Relaxed crystal structures

In2Sn2O7 (Fd-3m), relaxed in r2SCAN:
{"group": "Fd-3m", "origin": 2, "cell": {"a": 10.235}, "sites": [["In", "16c", 0, 0, 0], ["Sn", "16d", 0.5, 0.5, 0.5], ["O", "8a", 0.125, 0.125, 0.125], ["O", "48f", 0.4087, 0.125, 0.125]]}

In2Sn2O7 (Pnma), relaxed in r2SCAN:
{"group": "Pnma", "cell": {"a": 7.279, "b": 7.224, "c": 10.242}, "sites": [["In", "4a", 0, 0, 0], ["In", "4c", 0.2414, 0.25, 0.2369], ["Sn", "4b", 0, 0, 0.5], ["Sn", "4c", 0.2889, 0.25, 0.7373], ["O", "4c", 0.0515, 0.25, 0.8498], ["O", "4c", 0.4248, 0.25, 0.0654], ["O", "4c", 0.4822, 0.25, 0.3698], ["O", "8d", 0.1534, 0.5101, 0.3341], ["O", "8d", 0.242, 0.0594, 0.593]]}

In15Sn16SbO56 (R-3m), relaxed in r2SCAN:
{"group": "R-3m", "cell": {"a": 14.494, "c": 17.778}, "sites": [["Sb", "3a", 0, 0, 0], ["In", "9e", 0.5, 0, 0], ["In", "18h", 0.0836, -0.0836, 0.1697], ["In", "18g", 0.2509, 0, 0.5], ["Sn", "3b", 0, 0, 0.5], ["Sn", "9d", 0.5, 0, 0.5], ["Sn", "18h", -0.0834, 0.0834, 0.3342], ["Sn", "18f", 0.2516, 0, 0], ["O", "6c", 0, 0, 0.1321], ["O", "18h", 0.1665, -0.1665, 0.4579], ["O", "18h", -0.0961, 0.0961, 0.2216], ["O", "18h", 0.0966, -0.0966, 0.0282], ["O", "18h", 0.0721, -0.0721, 0.5527], ["O", "18h", 0.2617, -0.2617, 0.3642], ["O", "36i", 0.3547, 0.4285, 0.5523], ["O", "36i", -0.0208, 0.2393, 0.3644]]}

In16Sn16O55Se (P-43m), relaxed in r2SCAN:
{"group": "P-43m", "cell": {"a": 10.296}, "sites": [["Se", "1a", 0, 0, 0], ["O", "3c", 0, 0.5, 0.5], ["O", "4e", 0.7414, 0.7414, 0.7414], ["In", "4e", 0.8591, 0.8591, 0.8591], ["In", "12i", 0.3777, 0.3777, 0.877], ["Sn", "4e", 0.3755, 0.3755, 0.3755], ["Sn", "12i", 0.8735, 0.8735, 0.3781], ["O", "6f", 0.3139, 0, 0], ["O", "6g", 0.284, 0.5, 0.5], ["O", "12h", 0.7732, 0.5, 0], ["O", "12i", 0.7546, 0.7546, 0.0316], ["O", "12i", 0.7492, 0.7492, 0.4639]]}

In16Sn16O55Se (Cmm2), relaxed in r2SCAN:
{"group": "Cmm2", "cell": {"a": 14.412, "b": 14.741, "c": 10.313}, "sites": [["Se", "2a", 0, 0, 0.1125], ["In", "4d", 0.142, 0, 0.2768], ["In", "4d", 0.3829, 0, 0.2444], ["In", "8f", 0.1273, 0.2503, 0.7465], ["In", "8f", 0.249, 0.1296, 0.0076], ["In", "4e", 0, 0.1198, 0.5088], ["In", "4e", 0, 0.3767, 0.5199], ["Sn", "4d", 0.1271, 0, 0.7338], ["Sn", "4d", 0.3723, 0, 0.7722], ["Sn", "8f", 0.1234, 0.2416, 0.2499], ["Sn", "8f", 0.2639, 0.127, 0.5], ["Sn", "4e", 0, 0.1409, 0.9695], ["Sn", "4e", 0, 0.3746, 0.0142], ["O", "4d", 0.242, 0, 0.8409], ["O", "2a", 0, 0, 0.6573], ["O", "2b", 0, 0.5, 0.69], ["O", "2b", 0, 0.5, 0.0976], ["O", "4d", 0.2908, 0, 0.4173], ["O", "2a", 0, 0, 0.3928], ["O", "2b", 0, 0.5, 0.39], ["O", "4d", 0.2514, 0, 0.1257], ["O", "4c", 0.25, 0.25, 0.1604], ["O", "4e", 0, 0.1952, 0.3207], ["O", "4e", 0, 0.266, 0.8879], ["O", "4c", 0.25, 0.25, 0.5993], ["O", "4e", 0, 0.2447, 0.6233], ["O", "4c", 0.25, 0.25, 0.8747], ["O", "8f", 0.1776, 0.1313, 0.3419], ["O", "8f", 0.3779, 0.1749, 0.4092], ["O", "8f", 0.1109, 0.1691, 0.0822], ["O", "8f", 0.3997, 0.1391, 0.1561], ["O", "8f", 0.1449, 0.0979, 0.5928], ["O", "8f", 0.3608, 0.109, 0.6455], ["O", "8f", 0.1027, 0.1157, 0.84], ["O", "8f", 0.3833, 0.1004, 0.9075]]}

AgIn15Sn16O56 (R-3m), relaxed in r2SCAN:
{"group": "R-3m", "cell": {"a": 14.526, "c": 17.622}, "sites": [["Ag", "3a", 0, 0, 0], ["In", "9e", 0.5, 0, 0], ["In", "18h", 0.0844, -0.0844, 0.1636], ["In", "18g", 0.2486, 0, 0.5], ["Sn", "3b", 0, 0, 0.5], ["Sn", "9d", 0.5, 0, 0.5], ["Sn", "18h", -0.0829, 0.0829, 0.332], ["Sn", "18f", 0.2516, 0, 0], ["O", "6c", 0, 0, 0.1173], ["O", "18h", 0.1664, -0.1664, 0.4593], ["O", "18h", -0.0928, 0.0928, 0.2163], ["O", "18h", 0.0987, -0.0987, 0.0327], ["O", "18h", 0.0718, -0.0718, 0.5534], ["O", "18h", 0.2615, -0.2615, 0.3653], ["O", "36i", 0.3572, 0.4262, 0.5534], ["O", "36i", -0.021, 0.2383, 0.3632]]}

AuIn15Sn16O56 (R-3m), relaxed in r2SCAN:
{"group": "R-3m", "cell": {"a": 14.533, "c": 17.612}, "sites": [["Au", "3a", 0, 0, 0], ["In", "9e", 0.5, 0, 0], ["In", "18h", 0.0844, -0.0844, 0.1639], ["In", "18g", 0.2486, 0, 0.5], ["Sn", "3b", 0, 0, 0.5], ["Sn", "9d", 0.5, 0, 0.5], ["Sn", "18h", -0.0829, 0.0829, 0.3319], ["Sn", "18f", 0.2521, 0, 0], ["O", "6c", 0, 0, 0.1162], ["O", "18h", 0.1664, -0.1664, 0.4594], ["O", "18h", -0.0929, 0.0929, 0.2163], ["O", "18h", 0.0991, -0.0991, 0.0324], ["O", "18h", 0.0717, -0.0717, 0.5534], ["O", "18h", 0.2616, -0.2616, 0.3655], ["O", "36i", 0.3571, 0.4262, 0.5534], ["O", "36i", -0.0207, 0.2382, 0.3631]]}

In16Sn15TeO56 (R-3m), relaxed in r2SCAN:
{"group": "R-3m", "cell": {"a": 14.536, "c": 17.778}, "sites": [["In", "3a", 0, 0, 0], ["In", "9e", 0.5, 0, 0], ["In", "18h", 0.0828, -0.0828, 0.1663], ["In", "18g", 0.2603, 0, 0.5], ["Te", "3b", 0, 0, 0.5], ["Sn", "9d", 0.5, 0, 0.5], ["Sn", "18h", -0.0829, 0.0829, 0.3316], ["Sn", "18f", 0.2501, 0, 0], ["O", "6c", 0, 0, 0.1245], ["O", "18h", 0.1663, -0.1663, 0.4605], ["O", "18h", -0.0946, 0.0946, 0.2184], ["O", "18h", 0.095, -0.095, 0.0311], ["O", "18h", 0.0651, -0.0651, 0.5555], ["O", "18h", 0.2607, -0.2607, 0.3657], ["O", "36i", 0.3579, 0.4277, 0.5539], ["O", "36i", -0.024, 0.2368, 0.3659]]}

NiIn16Sn16O55 (P-43m), relaxed in r2SCAN:
{"group": "P-43m", "cell": {"a": 10.282}, "sites": [["Ni", "1a", 0, 0, 0], ["O", "3c", 0, 0.5, 0.5], ["O", "4e", 0.7442, 0.7442, 0.7442], ["In", "4e", 0.8629, 0.8629, 0.8629], ["In", "12i", 0.377, 0.377, 0.8758], ["Sn", "4e", 0.3752, 0.3752, 0.3752], ["Sn", "12i", 0.8741, 0.8741, 0.3768], ["O", "6f", 0.2984, 0, 0], ["O", "6g", 0.284, 0.5, 0.5], ["O", "12h", 0.7787, 0.5, 0], ["O", "12i", 0.7508, 0.7508, 0.0335], ["O", "12i", 0.7495, 0.7495, 0.4653]]}

TlIn15Sn16O56 (R-3m), relaxed in r2SCAN:
{"group": "R-3m", "cell": {"a": 14.503, "c": 17.717}, "sites": [["Tl", "3a", 0, 0, 0], ["In", "9e", 0.5, 0, 0], ["In", "18h", 0.0838, -0.0838, 0.1673], ["In", "18g", 0.25, 0, 0.5], ["Sn", "3b", 0, 0, 0.5], ["Sn", "9d", 0.5, 0, 0.5], ["Sn", "18h", -0.0832, 0.0832, 0.3334], ["Sn", "18f", 0.2512, 0, 0], ["O", "6c", 0, 0, 0.1285], ["O", "18h", 0.1665, -0.1665, 0.4585], ["O", "18h", -0.0952, 0.0952, 0.22], ["O", "18h", 0.0969, -0.0969, 0.0308], ["O", "18h", 0.072, -0.072, 0.5529], ["O", "18h", 0.2616, -0.2616, 0.3645], ["O", "36i", 0.3558, 0.4278, 0.5528], ["O", "36i", -0.0212, 0.2389, 0.364]]}

PtIn16Sn15O56 (R-3m), relaxed in r2SCAN:
{"group": "R-3m", "cell": {"a": 14.477, "c": 17.639}, "sites": [["In", "3a", 0, 0, 0], ["In", "9e", 0.5, 0, 0], ["In", "18h", 0.0832, -0.0832, 0.1668], ["In", "18g", 0.2494, 0, 0.5], ["Pt", "3b", 0, 0, 0.5], ["Sn", "9d", 0.5, 0, 0.5], ["Sn", "18h", -0.0829, 0.0829, 0.335], ["Sn", "18f", 0.2497, 0, 0], ["O", "6c", 0, 0, 0.1254], ["O", "18h", 0.1676, -0.1676, 0.4578], ["O", "18h", -0.0944, 0.0944, 0.2207], ["O", "18h", 0.0944, -0.0944, 0.0307], ["O", "18h", 0.0717, -0.0717, 0.5492], ["O", "18h", 0.2612, -0.2612, 0.3614], ["O", "36i", 0.3563, 0.4286, 0.5528], ["O", "36i", -0.0234, 0.2383, 0.3652]]}

AgIn15Sn16O56 (R-3), relaxed in r2SCAN:
{"group": "R-3", "cell": {"a": 14.523, "c": 17.66}, "sites": [["Ag", "3a", 0, 0, 0], ["In", "9e", 0.5, 0, 0], ["In", "18f", 0.0751, 0.1653, 0.167], ["In", "18f", 0.258, 0.0072, 0.5029], ["Sn", "3b", 0, 0, 0.5], ["Sn", "9d", 0.5, 0, 0.5], ["Sn", "18f", -0.0657, -0.1646, 0.3316], ["Sn", "18f", 0.2416, -0.0167, 0.0048], ["O", "6c", 0, 0, 0.1173], ["O", "18f", 0.1599, 0.3343, 0.4608], ["O", "18f", -0.0707, -0.1848, 0.2133], ["O", "18f", 0.1113, 0.196, 0.0372], ["O", "18f", 0.0104, 0.1257, 0.5598], ["O", "18f", 0.2768, 0.5215, 0.3682], ["O", "18f", 0.3581, 0.4426, 0.553], ["O", "18f", 0.0287, 0.4032, 0.5635], ["O", "18f", -0.0573, 0.207, 0.3836], ["O", "18f", 0.2615, 0.2586, 0.3402]]}
